Relaxed surfaces of Nd2MgTiO6 (P21/c)

Miller indices refer to the conventional cell with roughly a = 5.4 Å, b = 5.6 Å, c = 9.5 Å, beta = 125.0°. A slab's termination, or an adsorbate's site, needn't be the most stable one. Unless it was free, the lattice is the bulk crystal's, which may come from another functional.

A (010) slab (4 Mg, 8 Nd, 24 O and 4 Ti atoms), relaxed in r2SCAN+rVV10:
40
Lattice="5.4501 0 0 -0.0014 7.7598 0 0 0 26.2908" pbc="T T F"
O 1.909 0.129 8.003
O 1.68 3.763 8.043
O 4.978 2.017 8.682
Nd 2.564 5.88 8.776
Mg 0.128 0.099 8.937
O 0.255 5.781 9.025
Nd 2.705 1.907 9.127
Ti 0.133 3.753 9.052
O 3.884 4.206 9.996
O 3.831 7.452 10.14
O 1.034 3.476 10.621
O 1.119 0.355 10.684
Nd 5.309 5.842 11.416
O 3.185 1.888 11.602
Ti 2.714 0.041 11.721
Mg 2.733 3.852 11.7
O 2.237 5.855 11.76
Nd 0.027 1.904 12.13
O 4.353 4.228 12.917
O 4.261 7.408 12.875
O 1.629 0.348 13.374
O 1.537 3.528 13.416
Nd 2.752 5.783 14.161
O 4.963 1.975 14.531
Ti 5.438 3.921 14.57
Mg 0.007 7.732 14.591
O 0.459 5.768 14.688
Nd 2.585 1.962 14.875
O 3.844 4.235 15.607
O 3.758 7.356 15.67
O 1.107 3.572 16.151
O 1.16 0.326 16.295
Nd 5.43 5.787 17.164
Ti 2.857 7.633 17.239
O 2.981 1.901 17.266
Mg 2.853 3.979 17.354
Nd 5.29 2 17.515
O 2.253 5.897 17.609
O 4.404 7.643 18.248
O 4.633 4.009 18.287

A (111) slab (8 Mg, 16 Nd, 48 O and 8 Ti atoms), relaxed in r2SCAN+rVV10:
80
Lattice="7.8057 0 0 -0.1961 11.0041 0 0 0 26.1094" pbc="T T F"
O -0.132 7.406 7.905
O 0.168 1.872 7.996
O 3.748 3.699 7.975
O 3.692 9.161 8.024
O 5.728 10.818 8.55
Nd 5.843 8.28 8.838
Mg -0.003 5.65 8.885
Nd 1.745 8.252 8.888
Mg 0.062 0.121 8.967
Nd 6.105 2.671 8.982
O 5.861 5.071 8.955
Ti 3.895 5.174 8.981
O 2.087 5.87 8.975
Ti 3.95 10.718 9.025
Nd 2.057 2.482 9.067
O 1.922 10.948 9.222
O 4.203 1.525 9.844
O 4.346 6.955 10.046
O 0.383 3.872 10.09
O 7.519 9.365 10.096
O 7.465 1.22 10.587
O 3.656 4.338 10.589
O 4.157 9.876 10.639
O 7.594 6.625 10.651
O 1.915 8.174 11.234
Nd 1.843 5.612 11.505
Nd 5.69 5.582 11.548
O 1.995 2.193 11.629
Mg 3.998 2.636 11.634
Ti 0.094 2.741 11.665
O 5.983 3.201 11.674
Ti 0.025 8.238 11.717
Mg 3.915 8.165 11.68
Nd 2.136 10.853 11.748
Nd 5.99 10.802 11.893
O 5.929 8.242 12.14
O 0.263 9.87 12.746
O 4.377 1.007 12.812
O 0.525 4.228 12.845
O 3.636 6.506 12.819
O 7.622 1.637 13.298
O 0.362 7.141 13.29
O 3.473 9.419 13.265
O 3.734 3.777 13.363
O 5.874 5.406 13.969
Nd 5.813 2.846 14.216
Nd 1.861 2.794 14.361
Ti 3.972 5.41 14.392
Mg 0.083 5.483 14.429
O 5.82 10.447 14.436
Ti 3.904 10.907 14.444
Mg 0.195 0.008 14.475
O 2.199 0.45 14.481
Nd 2.154 8.035 14.605
Nd 6.114 8.065 14.562
O 2.083 5.474 14.875
O 4.534 1.423 15.523
O 7.647 3.772 15.471
O 4.209 7.023 15.459
O 0.341 9.31 15.52
O 4.284 4.283 16.014
O 3.614 9.775 16.02
O 7.458 6.693 16.063
O -0.009 1.119 16.266
O 2.075 2.7 16.888
Nd 2.137 0.161 17.042
Mg 4.131 2.523 17.142
Ti 0.047 2.93 17.085
O 1.911 7.778 17.134
Ti 0.102 8.473 17.128
Nd 5.698 10.977 17.128
Nd 2.253 5.396 17.222
Mg 4.001 7.997 17.225
O 5.942 8.576 17.155
Nd 5.96 5.367 17.271
O 6.075 2.829 17.559
O 4.025 0.771 18.114
O 0.305 4.486 18.085
O 0.249 9.948 18.134
O 4.129 6.241 18.204

A (11-3) slab (8 Mg, 16 Nd, 48 O and 8 Ti atoms), relaxed in r2SCAN+rVV10:
80
Lattice="7.8057 0 0 0.1941 11.0055 0 0 0 26.2473" pbc="T T F"
O 7.631 0.989 8.043
O 3.911 10.179 8.022
O 3.94 4.746 8.077
O 0.179 6.472 8.08
O 6.055 8.364 8.6
Nd 5.919 10.809 8.896
Nd 2.03 10.924 8.948
Mg 3.91 2.956 8.968
O 5.975 3.069 9.025
Nd 5.969 5.449 9.048
Mg 4.07 8.413 8.986
O 1.957 2.32 9.075
Ti 7.776 2.5 9.089
Nd 2.175 5.625 9.123
Ti 7.823 7.997 9.093
O 2.033 8.175 9.276
O 0.383 4.287 9.978
O 7.793 9.814 9.991
O 4.233 6.65 10.147
O 4.318 1.186 10.215
O 7.478 7.076 10.616
O 7.583 1.669 10.705
O 3.672 3.922 10.737
O 4.335 9.426 10.714
O 2.018 0.066 11.289
Nd 1.899 2.602 11.578
Nd 5.645 2.67 11.659
O 5.894 5.034 11.747
Mg 0.107 5.443 11.704
O 2.103 5.98 11.716
Mg 0.226 10.946 11.731
Ti 3.917 0.026 11.77
Ti 3.991 5.556 11.762
Nd 2.345 8.346 11.791
Nd 6.108 8.414 11.935
O 6.024 10.947 12.201
O 3.674 1.63 12.841
O 4.362 7.139 12.847
O 0.433 9.245 12.822
O 0.527 3.901 12.965
O 3.667 9.871 13.282
O 0.326 1.137 13.407
O 3.762 4.527 13.426
O 7.638 6.633 13.401
O 5.976 2.825 14.046
Nd 5.892 5.359 14.312
Ti 0.083 2.74 14.478
Mg 3.969 2.827 14.516
Nd 1.849 5.426 14.456
O 2.091 7.792 14.531
Ti 0.204 8.216 14.485
Mg 4.087 8.329 14.543
O 6.106 8.738 14.5
Nd 6.161 0.097 14.588
Nd 2.101 0.165 14.669
O 1.983 2.701 14.959
O 4.223 1.097 15.542
O 7.665 4.346 15.533
O 0.522 9.85 15.51
O 4.522 6.697 15.631
O 7.488 1.581 16.032
O 7.767 7.122 16.1
O 4.207 3.959 16.257
O 3.812 9.485 16.269
O 2.162 5.597 16.971
Nd 2.019 8.147 17.124
Ti 4.03 0.267 17.158
O 2.044 0.447 17.173
Ti 4.177 5.775 17.154
Nd 6.031 8.323 17.199
O 6.025 10.704 17.223
Nd 2.164 2.848 17.3
Mg 0.125 5.359 17.261
Mg 0.285 10.816 17.28
Nd 6.081 2.963 17.352
O 5.945 5.409 17.647
O 4.175 1.778 18.204
O 0.283 3.593 18.225
O 4.015 7.3 18.167
O 0.254 9.027 18.17

A (10-1) slab (4 Mg, 8 Nd, 24 O and 4 Ti atoms), relaxed in r2SCAN+rVV10:
40
Lattice="5.588 0 0 0 7.7598 0 0 0 26.0271" pbc="T T F"
O 4.828 3.951 7.99
O 4.588 7.72 8.043
O 2.47 1.851 8.42
Nd 0.147 5.814 8.847
Nd 0.015 2.003 8.891
Mg 3.01 3.83 8.854
Ti 2.973 0.12 8.958
O 2.603 5.91 9.015
O 1.252 0.227 10.085
O 1.231 3.672 10.171
O 3.878 0.394 10.525
O 3.982 3.46 10.573
O 5.282 5.771 11.087
Nd 2.48 1.96 11.61
Nd 2.894 5.822 11.589
Mg 5.546 7.731 11.645
Ti 5.522 3.91 11.661
O 0.114 1.998 12.108
O 1.491 4.325 12.801
O 1.579 7.358 12.855
O 4.373 4.284 13.172
O 4.285 7.317 13.226
O 2.908 1.885 13.919
Nd 5.274 1.922 14.417
Mg 2.752 3.911 14.382
Nd 0.1 5.82 14.438
Ti 2.728 7.732 14.367
O 2.488 5.871 14.94
O 1.188 0.422 15.454
O 1.084 3.488 15.502
O 4.025 0.211 15.856
O 4.046 3.655 15.942
O 5.397 5.733 17.012
Nd 2.809 1.879 17.136
Ti 0.179 3.762 17.069
Mg 0.216 0.053 17.173
Nd 2.941 5.829 17.18
O 5.264 2.031 17.607
O 1.794 3.922 17.984
O 2.034 7.691 18.037
